Relaxed crystal structures

Rb2NaHoF6 (I4/m), relaxed in r2SCAN:
{"group": "I4/m", "cell": {"a": 6.209, "c": 8.831}, "sites": [["Rb", "4d", 0, 0.5, 0.25], ["Na", "2a", 0, 0, 0], ["Ho", "2b", 0, 0, 0.5], ["F", "4e", 0, 0, 0.2564], ["F", "8h", 0.2335, 0.279, 0]]}

RbLiSiF6 (F-43m), relaxed in r2SCAN:
{"group": "F-43m", "cell": {"a": 7.829}, "sites": [["Rb", "4c", 0.25, 0.25, 0.25], ["Li", "4b", 0.5, 0.5, 0.5], ["Si", "4a", 0, 0, 0], ["F", "24f", 0.218, 0, 0]]}
